Relaxed structures from a DFT study of AlH3Cl adsorbed on Cu(111)

They can include metastable forms and reference structures, such as a clean host or a free molecule. Learned potentials proposed many of the starting structures, and made any amorphous part.

A slab (AlClCu64H3), relaxed in rev-vdW-DF2 with the first 32 atoms held:
69
Lattice="10.2041 0 0 -5.102 8.837 0 0 0 22.5" pbc="T T F"
Cu 1.276 0.736 6
Cu 3.826 0.736 6
Cu 6.378 0.736 6
Cu 8.929 0.736 6
Cu 0 2.946 6
Cu 2.551 2.946 6
Cu 5.102 2.946 6
Cu 7.653 2.946 6
Cu -1.276 5.155 6
Cu 1.275 5.155 6
Cu 3.826 5.155 6
Cu 6.378 5.155 6
Cu -2.551 7.364 6
Cu 0 7.364 6
Cu 2.551 7.364 6
Cu 5.102 7.364 6
Cu 0 0 8.083
Cu 2.551 0 8.083
Cu 5.102 0 8.083
Cu 7.653 0 8.083
Cu -1.276 2.209 8.083
Cu 1.275 2.209 8.083
Cu 3.826 2.209 8.083
Cu 6.378 2.209 8.083
Cu -2.551 4.418 8.083
Cu 0 4.418 8.083
Cu 2.551 4.418 8.083
Cu 5.102 4.418 8.083
Cu -3.827 6.628 8.083
Cu -1.276 6.628 8.083
Cu 1.276 6.628 8.083
Cu 3.826 6.628 8.083
Cu -0.031 1.491 10.139
Cu 2.516 1.494 10.137
Cu 5.065 1.49 10.138
Cu 7.62 1.485 10.149
Cu -1.303 3.705 10.149
Cu 6.341 3.703 10.147
Cu -2.584 5.915 10.138
Cu -3.863 8.121 10.137
Cu -1.31 8.12 10.137
Cu 1.241 3.713 10.156
Cu 3.79 3.717 10.155
Cu -0.018 5.906 10.156
Cu 2.516 5.912 10.232
Cu 5.054 5.905 10.155
Cu 1.254 8.109 10.156
Cu 3.783 8.115 10.156
Cu 1.232 0.762 12.203
Cu 3.778 0.761 12.202
Cu 6.324 0.788 12.198
Cu 8.895 0.789 12.198
Cu -0.062 2.949 12.198
Cu 2.505 2.934 12.178
Cu 5.074 2.947 12.195
Cu 7.611 2.97 12.21
Cu -1.347 5.176 12.198
Cu 6.362 5.179 12.195
Cu -2.596 7.395 12.202
Cu -0.076 7.408 12.179
Cu 5.089 7.41 12.178
Cu 1.17 5.145 12.266
Cu 3.846 5.144 12.266
Cu 2.508 7.461 12.264
H 1.042 5.079 13.879
H 3.981 5.066 13.876
H 2.5 7.609 13.876
Al 2.515 5.915 14.293
Cl 2.536 5.912 16.408

A slab (AlClCu64H3), relaxed in rev-vdW-DF2 with the first 32 atoms held:
69
Lattice="10.2041 0 0 -5.102 8.837 0 0 0 22.5" pbc="T T F"
Cu 1.276 0.736 6
Cu 3.826 0.736 6
Cu 6.378 0.736 6
Cu 8.929 0.736 6
Cu 0 2.946 6
Cu 2.551 2.946 6
Cu 5.102 2.946 6
Cu 7.653 2.946 6
Cu -1.276 5.155 6
Cu 1.275 5.155 6
Cu 3.826 5.155 6
Cu 6.378 5.155 6
Cu -2.551 7.364 6
Cu 0 7.364 6
Cu 2.551 7.364 6
Cu 5.102 7.364 6
Cu 0 0 8.083
Cu 2.551 0 8.083
Cu 5.102 0 8.083
Cu 7.653 0 8.083
Cu -1.276 2.209 8.083
Cu 1.275 2.209 8.083
Cu 3.826 2.209 8.083
Cu 6.378 2.209 8.083
Cu -2.551 4.418 8.083
Cu 0 4.418 8.083
Cu 2.551 4.418 8.083
Cu 5.102 4.418 8.083
Cu -3.827 6.628 8.083
Cu -1.276 6.628 8.083
Cu 1.276 6.628 8.083
Cu 3.826 6.628 8.083
Cu -0.033 1.487 10.145
Cu 2.517 1.493 10.137
Cu 5.065 1.493 10.136
Cu 7.619 1.486 10.142
Cu -1.309 3.702 10.146
Cu 1.247 3.704 10.145
Cu 6.339 3.704 10.142
Cu -2.589 5.915 10.142
Cu -0.028 5.915 10.142
Cu -3.87 8.12 10.149
Cu -1.311 8.124 10.136
Cu 3.789 3.712 10.151
Cu 2.531 5.921 10.192
Cu 5.053 5.92 10.185
Cu 1.254 8.114 10.153
Cu 3.791 8.105 10.19
Cu 1.241 0.788 12.194
Cu 3.779 0.765 12.198
Cu 6.321 0.788 12.194
Cu 8.884 0.808 12.187
Cu 5.068 2.949 12.195
Cu -0.048 2.974 12.209
Cu 2.49 2.951 12.195
Cu 7.613 2.974 12.21
Cu -1.319 5.177 12.209
Cu 1.192 5.159 12.187
Cu 6.37 5.16 12.183
Cu -2.57 7.393 12.194
Cu -0.073 7.389 12.194
Cu 3.784 5.113 12.261
Cu 2.447 7.426 12.268
Cu 5.119 7.425 12.254
H 3.793 4.967 13.875
H 2.319 7.501 13.88
H 5.264 7.499 13.864
Al 3.793 6.661 14.29
Cl 3.809 6.678 16.404

A slab (AlClCu64H3), relaxed in rev-vdW-DF2 with the first 32 atoms held:
69
Lattice="10.2041 0 0 -5.102 8.837 0 0 0 22.5" pbc="T T F"
Cu 1.276 0.736 6
Cu 3.826 0.736 6
Cu 6.378 0.736 6
Cu 8.929 0.736 6
Cu 0 2.946 6
Cu 2.551 2.946 6
Cu 5.102 2.946 6
Cu 7.653 2.946 6
Cu -1.276 5.155 6
Cu 1.275 5.155 6
Cu 3.826 5.155 6
Cu 6.378 5.155 6
Cu -2.551 7.364 6
Cu 0 7.364 6
Cu 2.551 7.364 6
Cu 5.102 7.364 6
Cu 0 0 8.083
Cu 2.551 0 8.083
Cu 5.102 0 8.083
Cu 7.653 0 8.083
Cu -1.276 2.209 8.083
Cu 1.275 2.209 8.083
Cu 3.826 2.209 8.083
Cu 6.378 2.209 8.083
Cu -2.551 4.418 8.083
Cu 0 4.418 8.083
Cu 2.551 4.418 8.083
Cu 5.102 4.418 8.083
Cu -3.827 6.628 8.083
Cu -1.276 6.628 8.083
Cu 1.276 6.628 8.083
Cu 3.826 6.628 8.083
Cu 7.624 1.495 10.138
Cu -1.31 3.702 10.135
Cu 6.341 3.702 10.139
Cu -2.586 5.913 10.139
Cu -0.034 5.905 10.138
Cu 2.519 5.901 10.15
Cu 5.069 5.91 10.143
Cu 1.243 8.119 10.143
Cu 3.802 8.123 10.15
Cu -0.016 1.486 10.153
Cu 2.516 1.493 10.225
Cu 5.055 1.487 10.162
Cu 1.256 3.689 10.153
Cu 3.782 3.697 10.156
Cu -3.862 8.131 10.156
Cu -1.312 8.134 10.162
Cu 6.364 0.758 12.186
Cu 8.861 0.757 12.198
Cu -0.076 2.99 12.175
Cu 5.087 2.987 12.181
Cu 7.609 2.975 12.2
Cu -1.323 5.178 12.2
Cu 1.224 5.203 12.198
Cu 3.791 5.198 12.204
Cu 6.335 5.179 12.205
Cu -2.595 7.356 12.181
Cu -0.025 7.365 12.186
Cu 2.513 7.386 12.208
Cu 5.047 7.373 12.203
Cu 1.192 0.744 12.267
Cu 3.834 0.732 12.277
Cu 2.503 3.014 12.267
H 0.972 0.538 13.839
H 2.572 3.308 13.839
Al 2.04 1.768 14.504
Cl 3.963 0.657 14.73
H 1.357 2.162 15.875

A slab (AlClCu64H3), relaxed in rev-vdW-DF2 with the first 32 atoms held:
69
Lattice="10.2041 0 0 -5.102 8.837 0 0 0 22.5" pbc="T T F"
Cu 1.276 0.736 6
Cu 3.826 0.736 6
Cu 6.378 0.736 6
Cu 8.929 0.736 6
Cu 0 2.946 6
Cu 2.551 2.946 6
Cu 5.102 2.946 6
Cu 7.653 2.946 6
Cu -1.276 5.155 6
Cu 1.275 5.155 6
Cu 3.826 5.155 6
Cu 6.378 5.155 6
Cu -2.551 7.364 6
Cu 0 7.364 6
Cu 2.551 7.364 6
Cu 5.102 7.364 6
Cu 0 0 8.083
Cu 2.551 0 8.083
Cu 5.102 0 8.083
Cu 7.653 0 8.083
Cu -1.276 2.209 8.083
Cu 1.275 2.209 8.083
Cu 3.826 2.209 8.083
Cu 6.378 2.209 8.083
Cu -2.551 4.418 8.083
Cu 0 4.418 8.083
Cu 2.551 4.418 8.083
Cu 5.102 4.418 8.083
Cu -3.827 6.628 8.083
Cu -1.276 6.628 8.083
Cu 1.276 6.628 8.083
Cu 3.826 6.628 8.083
Cu 5.072 1.496 10.134
Cu 7.623 1.493 10.145
Cu -1.298 3.698 10.149
Cu 1.247 3.695 10.127
Cu 6.344 3.702 10.138
Cu 5.07 5.91 10.137
Cu 1.247 8.125 10.144
Cu 3.8 8.125 10.14
Cu -0.021 1.497 10.173
Cu 2.493 1.496 10.169
Cu 3.787 3.697 10.158
Cu -2.583 5.926 10.162
Cu -0.021 5.905 10.161
Cu 2.514 5.902 10.161
Cu -3.85 8.125 10.184
Cu -1.317 8.114 10.153
Cu 3.805 0.783 12.177
Cu 6.335 0.767 12.212
Cu 8.86 0.76 12.2
Cu -0.051 3.005 12.247
Cu 5.069 2.973 12.211
Cu 7.609 2.972 12.197
Cu -1.324 5.176 12.193
Cu 3.802 5.186 12.207
Cu 6.325 5.167 12.19
Cu -0.013 7.394 12.195
Cu 2.505 7.391 12.205
Cu 5.027 7.366 12.185
Cu 1.184 0.757 12.275
Cu 2.52 2.989 12.255
Cu 1.246 5.186 12.256
Cu -2.56 7.366 12.291
H 1.231 3.735 13.183
H 0.833 0.746 13.867
Al 2.536 0.529 14.318
Cl -2.539 7.191 14.79
H 3.012 1.426 15.531
